Relaxed structures from a DFT study of ZnEt2 adsorbed on bare Mo(110)

They can include metastable forms and reference structures, such as a clean host or a free molecule. Learned potentials proposed many of the starting structures, and made any amorphous part.

A slab (C4H10Mo64Zn), relaxed in r2SCAN+rVV10 with the first 32 atoms held:
79
Lattice="10.8912 0 0 -3.6304 10.2683 0 0 0 31" pbc="T T F"
Mo 0.908 1.284 5
Mo 3.63 1.284 5
Mo 6.353 1.284 5
Mo 9.076 1.284 5
Mo 0 3.851 5
Mo 2.723 3.851 5
Mo 5.446 3.851 5
Mo 8.168 3.851 5
Mo -0.908 6.418 5
Mo 1.815 6.418 5
Mo 4.538 6.418 5
Mo 7.261 6.418 5
Mo -1.815 8.985 5
Mo 0.908 8.985 5
Mo 3.63 8.985 5
Mo 6.353 8.985 5
Mo 0 0 7.223
Mo 2.723 0 7.223
Mo 5.446 0 7.223
Mo 8.168 0 7.223
Mo -0.908 2.567 7.223
Mo 1.815 2.567 7.223
Mo 4.538 2.567 7.223
Mo 7.261 2.567 7.223
Mo -1.815 5.134 7.223
Mo 0.908 5.134 7.223
Mo 3.63 5.134 7.223
Mo 6.353 5.134 7.223
Mo -2.723 7.701 7.223
Mo 0 7.701 7.223
Mo 2.723 7.701 7.223
Mo 5.446 7.701 7.223
Mo 2.718 3.845 9.444
Mo -0.91 6.418 9.45
Mo 4.536 6.403 9.445
Mo -1.808 8.982 9.448
Mo 0.91 8.985 9.447
Mo 6.351 8.994 9.444
Mo 0.911 1.285 9.459
Mo 3.634 1.28 9.454
Mo 6.361 1.278 9.453
Mo 9.069 1.291 9.455
Mo -0.007 3.85 9.459
Mo 5.445 3.848 9.45
Mo 8.164 3.853 9.451
Mo 1.815 6.419 9.456
Mo 7.244 6.43 9.464
Mo 3.652 8.972 9.47
Mo 0.031 0.021 11.539
Mo 8.166 0.021 11.628
Mo -0.908 2.584 11.59
Mo 1.815 2.566 11.579
Mo 4.548 2.558 11.582
Mo 7.26 2.58 11.581
Mo 0.89 5.134 11.584
Mo 3.603 5.093 11.607
Mo 6.351 5.143 11.593
Mo 9.068 5.135 11.592
Mo -2.696 7.708 11.577
Mo -0.002 7.703 11.589
Mo 2.71 7.691 11.567
Mo -0.893 10.267 11.593
Mo 1.802 10.264 11.58
Mo 5.461 7.721 11.74
H 8.708 0.099 13.713
Zn 4.507 6.32 13.685
H 6.623 8.416 14.049
C 5.541 8.237 14.053
H 3.703 9.394 14.35
C 4.788 9.518 14.386
H 3.065 4.381 14.622
H 1.631 6.448 14.907
H 5.442 7.577 14.947
C 3.477 5.303 15.039
H 5.049 9.928 15.37
C 2.38 6.166 15.653
H 4.227 5.001 15.779
H 2.772 7.094 16.08
H 1.854 5.638 16.456

A slab (C4H10Mo64Zn), relaxed in r2SCAN+rVV10 with the first 32 atoms held:
79
Lattice="10.8912 0 0 -3.6304 10.2683 0 0 0 31" pbc="T T F"
Mo 0.908 1.284 5
Mo 3.63 1.284 5
Mo 6.353 1.284 5
Mo 9.076 1.284 5
Mo 0 3.851 5
Mo 2.723 3.851 5
Mo 5.446 3.851 5
Mo 8.168 3.851 5
Mo -0.908 6.418 5
Mo 1.815 6.418 5
Mo 4.538 6.418 5
Mo 7.261 6.418 5
Mo -1.815 8.985 5
Mo 0.908 8.985 5
Mo 3.63 8.985 5
Mo 6.353 8.985 5
Mo 0 0 7.223
Mo 2.723 0 7.223
Mo 5.446 0 7.223
Mo 8.168 0 7.223
Mo -0.908 2.567 7.223
Mo 1.815 2.567 7.223
Mo 4.538 2.567 7.223
Mo 7.261 2.567 7.223
Mo -1.815 5.134 7.223
Mo 0.908 5.134 7.223
Mo 3.63 5.134 7.223
Mo 6.353 5.134 7.223
Mo -2.723 7.701 7.223
Mo 0 7.701 7.223
Mo 2.723 7.701 7.223
Mo 5.446 7.701 7.223
Mo 3.635 1.278 9.449
Mo 6.352 1.286 9.448
Mo 2.714 3.849 9.443
Mo 8.164 3.854 9.449
Mo 0.908 8.984 9.444
Mo 6.356 8.99 9.445
Mo 0.907 1.279 9.46
Mo 9.073 1.292 9.458
Mo -0.009 3.854 9.456
Mo 5.43 3.862 9.463
Mo -0.9 6.412 9.451
Mo 1.831 6.404 9.467
Mo 4.549 6.423 9.454
Mo 7.258 6.422 9.453
Mo -1.81 8.982 9.452
Mo 3.635 8.982 9.458
Mo 1.805 2.533 11.544
Mo 0.007 0.009 11.572
Mo 5.443 0.002 11.589
Mo 8.162 0.023 11.581
Mo 4.54 2.539 11.575
Mo 7.257 2.575 11.591
Mo 9.968 2.566 11.591
Mo 0.888 5.131 11.622
Mo 6.353 5.128 11.587
Mo 9.065 5.131 11.582
Mo -2.701 7.7 11.574
Mo 0.002 7.715 11.581
Mo 2.722 7.721 11.559
Mo 5.481 7.746 11.647
Mo -0.899 10.258 11.593
Mo 3.611 5.105 11.72
H 1.038 4.636 13.745
Zn 4.542 6.479 13.654
H 3.386 3.84 14.048
C 3.187 4.914 14.13
H 6.285 8.432 14.07
C 1.722 5.182 14.443
H 1.468 6.243 14.412
C 5.506 7.914 14.645
H 4.072 9.547 14.556
H 3.767 5.175 15.044
C 4.579 8.929 15.305
H 1.413 4.785 15.418
H 6.059 7.315 15.378
H 3.795 8.453 15.9
H 5.131 9.605 15.966

A slab (C4H10Mo64Zn), relaxed in r2SCAN+rVV10 with the first 32 atoms held:
79
Lattice="10.8912 0 0 -3.6304 10.2683 0 0 0 31" pbc="T T F"
Mo 0.908 1.284 5
Mo 3.63 1.284 5
Mo 6.353 1.284 5
Mo 9.076 1.284 5
Mo 0 3.851 5
Mo 2.723 3.851 5
Mo 5.446 3.851 5
Mo 8.168 3.851 5
Mo -0.908 6.418 5
Mo 1.815 6.418 5
Mo 4.538 6.418 5
Mo 7.261 6.418 5
Mo -1.815 8.985 5
Mo 0.908 8.985 5
Mo 3.63 8.985 5
Mo 6.353 8.985 5
Mo 0 0 7.223
Mo 2.723 0 7.223
Mo 5.446 0 7.223
Mo 8.168 0 7.223
Mo -0.908 2.567 7.223
Mo 1.815 2.567 7.223
Mo 4.538 2.567 7.223
Mo 7.261 2.567 7.223
Mo -1.815 5.134 7.223
Mo 0.908 5.134 7.223
Mo 3.63 5.134 7.223
Mo 6.353 5.134 7.223
Mo -2.723 7.701 7.223
Mo 0 7.701 7.223
Mo 2.723 7.701 7.223
Mo 5.446 7.701 7.223
Mo 2.719 3.846 9.444
Mo -0.91 6.418 9.449
Mo 4.536 6.404 9.448
Mo -1.808 8.982 9.449
Mo 0.91 8.985 9.446
Mo 6.351 8.994 9.444
Mo 0.911 1.285 9.459
Mo 3.634 1.28 9.453
Mo 6.361 1.278 9.453
Mo 9.069 1.291 9.455
Mo -0.007 3.85 9.459
Mo 5.444 3.849 9.451
Mo 8.164 3.853 9.45
Mo 1.816 6.417 9.457
Mo 7.244 6.43 9.464
Mo 3.651 8.973 9.469
Mo 0.03 0.021 11.541
Mo 8.166 0.021 11.627
Mo -0.908 2.584 11.59
Mo 1.814 2.564 11.578
Mo 4.547 2.554 11.579
Mo 7.26 2.58 11.581
Mo 0.888 5.134 11.584
Mo 3.603 5.091 11.617
Mo 6.354 5.141 11.591
Mo 9.068 5.135 11.592
Mo -2.696 7.708 11.576
Mo -0.002 7.703 11.589
Mo 2.707 7.692 11.564
Mo -0.894 10.266 11.593
Mo 1.802 10.263 11.58
Mo 5.462 7.722 11.737
H 8.72 0.084 13.717
Zn 4.49 6.342 13.677
C 5.522 8.221 14.075
H 6.605 8.386 14.058
H 3.203 4.212 14.445
H 3.698 9.404 14.353
C 4.784 9.513 14.396
H 1.53 6.081 14.779
C 3.493 5.155 14.917
H 5.423 7.571 14.976
H 5.044 9.926 15.378
C 2.284 5.846 15.536
H 4.251 4.895 15.666
H 2.548 6.788 16.025
H 1.803 5.211 16.289

A slab (C4H10Mo64Zn), relaxed in r2SCAN+rVV10 with the first 32 atoms held:
79
Lattice="10.8912 0 0 -3.6304 10.2683 0 0 0 31" pbc="T T F"
Mo 0.908 1.284 5
Mo 3.63 1.284 5
Mo 6.353 1.284 5
Mo 9.076 1.284 5
Mo 0 3.851 5
Mo 2.723 3.851 5
Mo 5.446 3.851 5
Mo 8.168 3.851 5
Mo -0.908 6.418 5
Mo 1.815 6.418 5
Mo 4.538 6.418 5
Mo 7.261 6.418 5
Mo -1.815 8.985 5
Mo 0.908 8.985 5
Mo 3.63 8.985 5
Mo 6.353 8.985 5
Mo 0 0 7.223
Mo 2.723 0 7.223
Mo 5.446 0 7.223
Mo 8.168 0 7.223
Mo -0.908 2.567 7.223
Mo 1.815 2.567 7.223
Mo 4.538 2.567 7.223
Mo 7.261 2.567 7.223
Mo -1.815 5.134 7.223
Mo 0.908 5.134 7.223
Mo 3.63 5.134 7.223
Mo 6.353 5.134 7.223
Mo -2.723 7.701 7.223
Mo 0 7.701 7.223
Mo 2.723 7.701 7.223
Mo 5.446 7.701 7.223
Mo 3.629 1.278 9.443
Mo 9.074 1.285 9.443
Mo -0.001 3.852 9.448
Mo 1.82 6.415 9.449
Mo 7.265 6.421 9.443
Mo 3.629 8.985 9.448
Mo 0.9 1.286 9.451
Mo 6.34 1.29 9.462
Mo 2.734 3.842 9.461
Mo 5.442 3.853 9.458
Mo 8.157 3.861 9.462
Mo -0.899 6.415 9.457
Mo 4.549 6.41 9.461
Mo -1.816 8.985 9.461
Mo 0.912 8.977 9.457
Mo 6.348 8.991 9.451
Mo 8.173 0.004 11.587
Mo 10.879 0.009 11.59
Mo 1.786 2.563 11.572
Mo 7.273 2.559 11.555
Mo 9.982 2.561 11.587
Mo -1.795 5.136 11.588
Mo 0.914 5.136 11.588
Mo 3.625 5.138 11.582
Mo -2.712 7.721 11.561
Mo 0.011 7.693 11.592
Mo 2.723 7.694 11.588
Mo 5.439 7.73 11.572
Mo 1.821 10.25 11.589
Mo -0.923 10.251 11.56
Mo 4.507 2.532 11.695
Mo 6.377 5.176 11.694
Zn 5.557 3.77 13.679
H 3.519 1.901 13.788
H 6.647 6.305 13.768
H 5.475 0.349 14.109
H 8.725 4.912 14.147
C 4.413 2.245 14.342
C 6.598 5.362 14.347
C 5.163 1.045 14.904
C 7.97 5.056 14.935
H 3.97 2.854 15.143
H 5.867 5.607 15.13
H 6.084 1.33 15.419
H 7.976 4.131 15.517
H 4.547 0.464 15.599
H 8.332 5.867 15.574

A slab (C4H10Mo64Zn), relaxed in r2SCAN+rVV10 with the first 32 atoms held:
79
Lattice="10.8912 0 0 -3.6304 10.2683 0 0 0 31" pbc="T T F"
Mo 0.908 1.284 5
Mo 3.63 1.284 5
Mo 6.353 1.284 5
Mo 9.076 1.284 5
Mo 0 3.851 5
Mo 2.723 3.851 5
Mo 5.446 3.851 5
Mo 8.168 3.851 5
Mo -0.908 6.418 5
Mo 1.815 6.418 5
Mo 4.538 6.418 5
Mo 7.261 6.418 5
Mo -1.815 8.985 5
Mo 0.908 8.985 5
Mo 3.63 8.985 5
Mo 6.353 8.985 5
Mo 0 0 7.223
Mo 2.723 0 7.223
Mo 5.446 0 7.223
Mo 8.168 0 7.223
Mo -0.908 2.567 7.223
Mo 1.815 2.567 7.223
Mo 4.538 2.567 7.223
Mo 7.261 2.567 7.223
Mo -1.815 5.134 7.223
Mo 0.908 5.134 7.223
Mo 3.63 5.134 7.223
Mo 6.353 5.134 7.223
Mo -2.723 7.701 7.223
Mo 0 7.701 7.223
Mo 2.723 7.701 7.223
Mo 5.446 7.701 7.223
Mo 3.63 1.281 9.447
Mo 6.354 1.286 9.447
Mo 2.721 3.847 9.446
Mo 3.633 8.988 9.446
Mo 0.906 1.286 9.457
Mo 9.077 1.28 9.457
Mo -0.001 3.855 9.454
Mo 5.442 3.856 9.453
Mo 8.172 3.851 9.454
Mo -0.908 6.42 9.46
Mo 1.828 6.41 9.469
Mo 4.525 6.425 9.468
Mo 7.261 6.415 9.46
Mo -1.818 8.984 9.454
Mo 0.911 8.979 9.453
Mo 6.355 8.98 9.453
Mo 2.71 0 11.585
Mo 5.43 0.033 11.564
Mo 8.185 0.015 11.57
Mo 4.554 2.534 11.565
Mo -0.909 2.577 11.596
Mo 1.798 2.551 11.57
Mo 7.274 2.566 11.585
Mo -1.8 5.126 11.593
Mo 0.899 5.123 11.586
Mo 6.38 5.136 11.581
Mo -0.027 7.7 11.582
Mo 5.454 7.712 11.586
Mo 8.153 7.709 11.593
Mo 7.262 10.258 11.597
Mo 3.625 5.086 11.665
Mo 2.729 7.749 11.665
H 4.017 3.896 13.513
H 2.339 8.94 13.512
Zn 3.171 6.416 13.876
H 6.111 5.335 14.132
H 0.234 7.502 14.113
C 4.027 4.686 14.315
C 2.318 8.148 14.311
C 0.895 8.012 14.836
C 5.445 4.829 14.851
H 3.344 4.244 15.049
H 5.902 3.86 15.08
H 2.996 8.586 15.052
H 0.438 8.982 15.055
H 0.856 7.404 15.743
H 5.474 5.44 15.757

A slab (C4H10Mo64Zn), relaxed in r2SCAN+rVV10 with the first 32 atoms held:
79
Lattice="10.8912 0 0 -3.6304 10.2683 0 0 0 31" pbc="T T F"
Mo 0.908 1.284 5
Mo 3.63 1.284 5
Mo 6.353 1.284 5
Mo 9.076 1.284 5
Mo 0 3.851 5
Mo 2.723 3.851 5
Mo 5.446 3.851 5
Mo 8.168 3.851 5
Mo -0.908 6.418 5
Mo 1.815 6.418 5
Mo 4.538 6.418 5
Mo 7.261 6.418 5
Mo -1.815 8.985 5
Mo 0.908 8.985 5
Mo 3.63 8.985 5
Mo 6.353 8.985 5
Mo 0 0 7.223
Mo 2.723 0 7.223
Mo 5.446 0 7.223
Mo 8.168 0 7.223
Mo -0.908 2.567 7.223
Mo 1.815 2.567 7.223
Mo 4.538 2.567 7.223
Mo 7.261 2.567 7.223
Mo -1.815 5.134 7.223
Mo 0.908 5.134 7.223
Mo 3.63 5.134 7.223
Mo 6.353 5.134 7.223
Mo -2.723 7.701 7.223
Mo 0 7.701 7.223
Mo 2.723 7.701 7.223
Mo 5.446 7.701 7.223
Mo 0.91 1.271 9.441
Mo 6.36 1.281 9.441
Mo 8.169 3.845 9.435
Mo -0.911 6.421 9.441
Mo 4.543 6.423 9.447
Mo -1.819 8.993 9.449
Mo 0.91 8.989 9.44
Mo 3.631 1.283 9.46
Mo 9.082 1.283 9.458
Mo 0.011 3.844 9.463
Mo 2.715 3.86 9.463
Mo 5.436 3.859 9.464
Mo 1.833 6.405 9.466
Mo 7.256 6.419 9.451
Mo 3.631 8.984 9.455
Mo 6.352 8.981 9.464
Mo 0.011 0.001 11.589
Mo 2.711 0.02 11.599
Mo 4.612 2.509 11.562
Mo -0.91 2.575 11.579
Mo 1.86 2.564 11.622
Mo 7.272 2.57 11.585
Mo 6.36 5.134 11.567
Mo 9.079 5.117 11.591
Mo -2.712 7.692 11.611
Mo 0.015 7.724 11.586
Mo 2.722 7.707 11.592
Mo 5.439 7.692 11.585
Mo 1.817 10.254 11.588
Mo 4.538 10.265 11.59
Mo 3.593 5.126 11.716
Mo 0.838 5.199 11.651
C 2.153 4.248 13.334
H 1.936 3.171 13.615
H 4.285 5.051 13.596
H 1.233 4.792 13.697
Zn -1.164 6.592 13.757
C 3.337 4.718 14.166
H 3.744 3.913 14.78
H 3.086 5.578 14.786
C -0.981 6.588 15.715
H 1.19 6.759 15.791
H 0.6 5.101 15.926
H -1.198 7.609 16.045
H -1.772 5.947 16.114
C 0.391 6.138 16.206
H 0.477 6.194 17.297

A slab (C4H10Mo64Zn), relaxed in r2SCAN+rVV10 with the first 32 atoms held:
79
Lattice="10.8912 0 0 -3.6304 10.2683 0 0 0 31" pbc="T T F"
Mo 0.908 1.284 5
Mo 3.63 1.284 5
Mo 6.353 1.284 5
Mo 9.076 1.284 5
Mo 0 3.851 5
Mo 2.723 3.851 5
Mo 5.446 3.851 5
Mo 8.168 3.851 5
Mo -0.908 6.418 5
Mo 1.815 6.418 5
Mo 4.538 6.418 5
Mo 7.261 6.418 5
Mo -1.815 8.985 5
Mo 0.908 8.985 5
Mo 3.63 8.985 5
Mo 6.353 8.985 5
Mo 0 0 7.223
Mo 2.723 0 7.223
Mo 5.446 0 7.223
Mo 8.168 0 7.223
Mo -0.908 2.567 7.223
Mo 1.815 2.567 7.223
Mo 4.538 2.567 7.223
Mo 7.261 2.567 7.223
Mo -1.815 5.134 7.223
Mo 0.908 5.134 7.223
Mo 3.63 5.134 7.223
Mo 6.353 5.134 7.223
Mo -2.723 7.701 7.223
Mo 0 7.701 7.223
Mo 2.723 7.701 7.223
Mo 5.446 7.701 7.223
Mo -0.017 3.846 9.447
Mo 8.174 3.84 9.446
Mo 5.435 3.851 9.443
Mo -0.9 6.412 9.447
Mo -1.818 8.994 9.44
Mo 3.633 8.998 9.45
Mo 0.909 1.288 9.459
Mo 3.635 1.284 9.454
Mo 6.358 1.278 9.451
Mo 9.079 1.282 9.462
Mo 2.713 3.861 9.464
Mo 1.823 6.413 9.454
Mo 4.521 6.424 9.46
Mo 7.26 6.412 9.451
Mo 0.914 8.988 9.454
Mo 6.348 8.984 9.457
Mo 10.883 0 11.597
Mo 1.818 2.549 11.577
Mo -0.903 2.585 11.592
Mo 4.542 2.55 11.555
Mo 7.272 2.57 11.582
Mo 6.353 5.131 11.563
Mo -1.804 5.159 11.624
Mo 0.905 5.161 11.62
Mo -2.722 7.718 11.593
Mo -0.057 7.735 11.575
Mo 2.694 7.691 11.618
Mo 5.47 7.707 11.59
Mo 1.817 10.242 11.598
Mo -0.921 10.267 11.588
Mo 4.523 10.267 11.592
Mo 3.625 5.136 11.694
C 2.409 5.995 13.391
H 4.246 4.685 13.587
H 1.378 5.645 13.675
H 2.407 7.078 13.688
Zn 7.563 6.187 13.757
C 3.446 5.241 14.203
H 3.005 4.443 14.799
H 4.05 5.903 14.822
H 5.32 7.879 14.999
H 6.8 8.706 15.429
C 6.948 6.537 15.592
C 6.173 7.85 15.688
H 6.336 5.685 15.909
H 7.824 6.551 16.248
H 5.781 8.026 16.697

The free adsorbate (C4H10Zn), relaxed in r2SCAN+rVV10:
15
C4H10Zn
Zn 0.571 -0.466 -0.105
C -1.976 -1.575 0.794
C -0.615 -1.958 0.201
H -2.613 -2.45 0.955
H -1.872 -1.074 1.76
H -2.528 -0.894 0.141
H -0.757 -2.49 -0.746
H -0.108 -2.67 0.862
C 0.993 2.376 -0.621
C 1.73 1.049 -0.4
H 0.366 2.639 0.234
H 1.688 3.207 -0.777
H 0.339 2.338 -1.495
H 2.374 0.832 -1.26
H 2.408 1.136 0.456

A slab (C4H10Mo64Zn), relaxed in rev-vdW-DF2 with the first 32 atoms held:
79
Lattice="10.9054 0 0 -3.6351 10.2817 0 0 0 31.0403" pbc="T T F"
Mo 0.909 1.286 5.006
Mo 3.635 1.286 5.006
Mo 6.361 1.286 5.006
Mo 9.088 1.286 5.006
Mo 0 3.856 5.006
Mo 2.727 3.856 5.006
Mo 5.453 3.856 5.006
Mo 8.179 3.856 5.006
Mo -0.909 6.426 5.006
Mo 1.817 6.426 5.006
Mo 4.544 6.426 5.006
Mo 7.27 6.426 5.006
Mo -1.817 8.997 5.006
Mo 0.909 8.997 5.006
Mo 3.635 8.997 5.006
Mo 6.361 8.997 5.006
Mo 0 0 7.232
Mo 2.727 0 7.232
Mo 5.453 0 7.232
Mo 8.179 0 7.232
Mo -0.909 2.57 7.232
Mo 1.817 2.57 7.232
Mo 4.544 2.57 7.232
Mo 7.27 2.57 7.232
Mo -1.817 5.141 7.232
Mo 0.909 5.141 7.232
Mo 3.635 5.141 7.232
Mo 6.361 5.141 7.232
Mo -2.727 7.711 7.232
Mo 0 7.711 7.232
Mo 2.727 7.711 7.232
Mo 5.453 7.711 7.232
Mo 4.542 6.411 9.449
Mo 0.912 1.285 9.467
Mo 3.638 1.283 9.465
Mo 6.369 1.279 9.464
Mo 9.082 1.293 9.465
Mo 2.721 3.849 9.45
Mo -0.006 3.853 9.47
Mo 5.454 3.851 9.459
Mo 8.174 3.86 9.463
Mo -0.911 6.427 9.462
Mo 1.815 6.428 9.465
Mo 7.252 6.439 9.476
Mo -1.808 8.995 9.459
Mo 0.913 8.995 9.461
Mo 3.659 8.982 9.482
Mo 6.358 9.004 9.456
Mo 0.03 0.021 11.553
Mo 2.741 0 11.606
Mo 8.177 0.023 11.636
Mo -0.907 2.588 11.604
Mo 1.819 2.573 11.593
Mo 4.554 2.565 11.597
Mo 7.269 2.585 11.594
Mo 0.896 5.144 11.601
Mo 3.609 5.102 11.597
Mo 9.083 5.141 11.605
Mo 6.356 5.157 11.612
Mo -2.7 7.719 11.588
Mo 0.001 7.712 11.604
Mo 2.723 7.699 11.589
Mo 1.803 10.278 11.593
Mo 5.464 7.728 11.768
H 8.651 0.151 13.722
Zn 4.514 6.275 13.75
C 5.588 8.307 14.038
H 6.671 8.533 14.031
H 3.701 9.382 14.396
C 4.787 9.555 14.399
H 5.521 7.622 14.921
H 3.197 4.444 14.974
H 1.69 6.494 15.091
C 3.586 5.422 15.295
H 5.063 9.977 15.384
C 2.472 6.312 15.846
H 4.372 5.23 16.044
H 2.846 7.296 16.17
H 1.981 5.85 16.72

A slab (C4H10Mo64Zn), relaxed in vdW-DF2 with the first 32 atoms held:
79
Lattice="11.1831 0 0 -3.7277 10.5435 0 0 0 31.8308" pbc="T T F"
Mo 0.932 1.318 5.134
Mo 3.727 1.318 5.134
Mo 6.523 1.318 5.134
Mo 9.319 1.318 5.134
Mo 0 3.954 5.134
Mo 2.796 3.954 5.134
Mo 5.592 3.954 5.134
Mo 8.387 3.954 5.134
Mo -0.932 6.59 5.134
Mo 1.864 6.59 5.134
Mo 4.66 6.59 5.134
Mo 7.456 6.59 5.134
Mo -1.864 9.226 5.134
Mo 0.932 9.226 5.134
Mo 3.727 9.226 5.134
Mo 6.523 9.226 5.134
Mo 0 0 7.417
Mo 2.796 0 7.417
Mo 5.592 0 7.417
Mo 8.387 0 7.417
Mo -0.932 2.636 7.417
Mo 1.864 2.636 7.417
Mo 4.66 2.636 7.417
Mo 7.456 2.636 7.417
Mo -1.864 5.272 7.417
Mo 0.932 5.272 7.417
Mo 3.727 5.272 7.417
Mo 6.523 5.272 7.417
Mo -2.796 7.907 7.417
Mo 0 7.907 7.417
Mo 2.796 7.907 7.417
Mo 5.592 7.907 7.417
Mo 0.941 1.32 9.706
Mo 3.718 1.316 9.702
Mo 6.53 1.309 9.699
Mo 9.319 1.315 9.717
Mo -0.001 3.953 9.713
Mo 2.792 3.955 9.714
Mo 5.59 3.953 9.713
Mo 8.396 3.954 9.697
Mo -0.926 6.589 9.704
Mo 1.866 6.59 9.715
Mo 4.659 6.582 9.699
Mo 7.45 6.594 9.7
Mo -1.864 9.23 9.709
Mo 0.932 9.225 9.706
Mo 3.734 9.225 9.716
Mo 6.515 9.232 9.715
Mo 2.779 0.007 11.893
Mo 1.876 2.635 11.907
Mo 4.657 2.635 11.909
Mo 7.46 2.627 11.914
Mo 10.24 2.653 11.883
Mo 0.935 5.269 11.9
Mo 3.731 5.272 11.909
Mo 6.519 5.311 11.894
Mo 9.321 5.258 11.904
Mo -2.741 7.862 11.871
Mo -0.001 7.911 11.905
Mo 2.777 7.907 11.885
Mo 5.609 7.916 11.933
Mo 1.882 10.532 11.884
Mo 7.457 10.519 11.93
Mo 8.388 0 11.969
C 5.792 9.721 13.853
H 5.854 8.613 14.025
H 6.85 10.044 14.034
Zn 6.051 3.665 14.198
H 8.68 0.835 15.033
H 3.93 9.936 15.008
C 4.964 10.286 15.044
H 4.544 5.925 15.834
H 6.261 6.306 15.946
H 5.394 9.963 15.999
C 5.818 4.164 16.153
C 5.475 5.656 16.343
H 5.029 3.521 16.552
H 6.751 3.904 16.662
H 5.35 5.906 17.403

A slab (C4H10Mo64Zn), relaxed in rev-vdW-DF2 with the first 32 atoms held:
79
Lattice="10.9054 0 0 -3.6351 10.2817 0 0 0 31.0403" pbc="T T F"
Mo 0.909 1.286 5.006
Mo 3.635 1.286 5.006
Mo 6.361 1.286 5.006
Mo 9.088 1.286 5.006
Mo 0 3.856 5.006
Mo 2.727 3.856 5.006
Mo 5.453 3.856 5.006
Mo 8.179 3.856 5.006
Mo -0.909 6.426 5.006
Mo 1.817 6.426 5.006
Mo 4.544 6.426 5.006
Mo 7.27 6.426 5.006
Mo -1.817 8.997 5.006
Mo 0.909 8.997 5.006
Mo 3.635 8.997 5.006
Mo 6.361 8.997 5.006
Mo 0 0 7.232
Mo 2.727 0 7.232
Mo 5.453 0 7.232
Mo 8.179 0 7.232
Mo -0.909 2.57 7.232
Mo 1.817 2.57 7.232
Mo 4.544 2.57 7.232
Mo 7.27 2.57 7.232
Mo -1.817 5.141 7.232
Mo 0.909 5.141 7.232
Mo 3.635 5.141 7.232
Mo 6.361 5.141 7.232
Mo -2.727 7.711 7.232
Mo 0 7.711 7.232
Mo 2.727 7.711 7.232
Mo 5.453 7.711 7.232
Mo -1.821 9.007 9.45
Mo 0.911 1.29 9.469
Mo 3.639 1.284 9.465
Mo 6.366 1.281 9.463
Mo 9.091 1.283 9.473
Mo 8.185 3.846 9.457
Mo -0.016 3.852 9.457
Mo 2.717 3.868 9.477
Mo 5.441 3.857 9.453
Mo -0.901 6.42 9.457
Mo 1.826 6.421 9.462
Mo 4.526 6.43 9.472
Mo 7.271 6.422 9.462
Mo 0.915 9 9.465
Mo 3.637 9.01 9.46
Mo 6.356 8.996 9.466
Mo 2.715 0.001 11.602
Mo 10.898 -0.001 11.61
Mo -0.905 2.587 11.607
Mo 1.817 2.554 11.591
Mo 4.549 2.553 11.569
Mo 7.28 2.576 11.596
Mo 6.366 5.142 11.578
Mo -1.802 5.161 11.634
Mo 0.906 5.171 11.633
Mo -2.73 7.726 11.608
Mo -0.058 7.747 11.584
Mo 2.695 7.702 11.632
Mo 5.474 7.719 11.6
Mo 1.82 10.257 11.611
Mo 4.531 10.28 11.606
Mo 3.636 5.14 11.709
C 2.414 6.001 13.406
H 4.262 4.691 13.609
H 1.374 5.648 13.689
H 2.407 7.096 13.699
Zn 7.618 6.172 13.809
C 3.454 5.251 14.226
H 3.009 4.447 14.827
H 4.057 5.922 14.852
H 5.402 7.88 15.153
H 6.916 8.699 15.532
C 7.046 6.516 15.679
C 6.288 7.839 15.811
H 6.426 5.659 15.992
H 7.948 6.508 16.311
H 5.934 8.012 16.843

A slab (C4H10Mo64Zn), relaxed in vdW-DF2 with the first 32 atoms held:
79
Lattice="11.1831 0 0 -3.7277 10.5435 0 0 0 31.8308" pbc="T T F"
Mo 0.932 1.318 5.134
Mo 3.727 1.318 5.134
Mo 6.523 1.318 5.134
Mo 9.319 1.318 5.134
Mo 0 3.954 5.134
Mo 2.796 3.954 5.134
Mo 5.592 3.954 5.134
Mo 8.387 3.954 5.134
Mo -0.932 6.59 5.134
Mo 1.864 6.59 5.134
Mo 4.66 6.59 5.134
Mo 7.456 6.59 5.134
Mo -1.864 9.226 5.134
Mo 0.932 9.226 5.134
Mo 3.727 9.226 5.134
Mo 6.523 9.226 5.134
Mo 0 0 7.417
Mo 2.796 0 7.417
Mo 5.592 0 7.417
Mo 8.387 0 7.417
Mo -0.932 2.636 7.417
Mo 1.864 2.636 7.417
Mo 4.66 2.636 7.417
Mo 7.456 2.636 7.417
Mo -1.864 5.272 7.417
Mo 0.932 5.272 7.417
Mo 3.727 5.272 7.417
Mo 6.523 5.272 7.417
Mo -2.796 7.907 7.417
Mo 0 7.907 7.417
Mo 2.796 7.907 7.417
Mo 5.592 7.907 7.417
Mo 0.934 1.322 9.713
Mo 3.731 1.318 9.708
Mo 6.528 1.313 9.708
Mo 9.323 1.316 9.715
Mo 8.393 3.942 9.702
Mo -0.014 3.953 9.706
Mo 2.79 3.965 9.725
Mo 5.58 3.956 9.696
Mo -0.924 6.584 9.701
Mo 1.873 6.584 9.714
Mo 4.643 6.589 9.719
Mo 7.456 6.586 9.709
Mo -1.868 9.236 9.694
Mo 0.939 9.229 9.708
Mo 3.728 9.236 9.707
Mo 6.521 9.225 9.71
Mo 8.379 0.001 11.904
Mo -0.932 2.648 11.904
Mo 1.865 2.614 11.885
Mo 4.655 2.631 11.866
Mo 7.463 2.641 11.888
Mo -1.84 5.286 11.93
Mo 0.921 5.298 11.931
Mo 6.513 5.281 11.878
Mo -0.057 7.943 11.875
Mo 2.768 7.904 11.929
Mo 5.61 7.919 11.889
Mo 8.381 7.915 11.915
Mo -0.942 10.541 11.898
Mo 1.869 10.518 11.903
Mo 7.449 10.539 11.906
Mo 3.726 5.274 11.995
C 2.534 6.116 13.836
H 1.498 5.783 14.072
H 2.509 7.201 14.083
Zn 7.895 6.256 14.203
H 4.322 4.839 14.29
C 3.518 5.405 14.806
H 2.999 4.671 15.425
H 4.035 6.126 15.443
H 5.69 7.923 15.739
C 7.339 6.523 16.139
H 7.214 8.716 16.115
H 6.714 5.665 16.405
C 6.589 7.853 16.361
H 8.243 6.472 16.752
H 6.271 7.967 17.405
